Relaxed crystal structures

MnNiRuSi (F-43m), relaxed in r2SCAN:
{"group": "F-43m", "cell": {"a": 5.814}, "sites": [["Ru", "4a", 0, 0, 0], ["Mn", "4c", 0.25, 0.25, 0.25], ["Ni", "4b", 0.5, 0.5, 0.5], ["Si", "4d", 0.75, 0.75, 0.75]]}

MnCoRhAs (F-43m), relaxed in r2SCAN:
{"group": "F-43m", "cell": {"a": 5.962}, "sites": [["Rh", "4a", 0, 0, 0], ["Mn", "4c", 0.25, 0.25, 0.25], ["Co", "4b", 0.5, 0.5, 0.5], ["As", "4d", 0.75, 0.75, 0.75]]}

MnCoIrSi (P4/nmm), relaxed in r2SCAN:
{"group": "P4/nmm", "origin": 2, "cell": {"a": 4.075, "c": 5.873}, "sites": [["Co", "2a", 0.75, 0.25, 0], ["Ir", "2b", 0.75, 0.25, 0.5], ["Mn", "2c", 0.25, 0.25, 0.2223], ["Si", "2c", 0.25, 0.25, 0.7616]]}

MnCoIrSi (I-4m2), relaxed in r2SCAN:
{"group": "I-4m2", "cell": {"a": 3.716, "c": 7.247}, "sites": [["Si", "2a", 0, 0, 0], ["Co", "2b", 0, 0, 0.5], ["Mn", "2c", 0, 0.5, 0.25], ["Ir", "2d", 0, 0.5, 0.75]]}
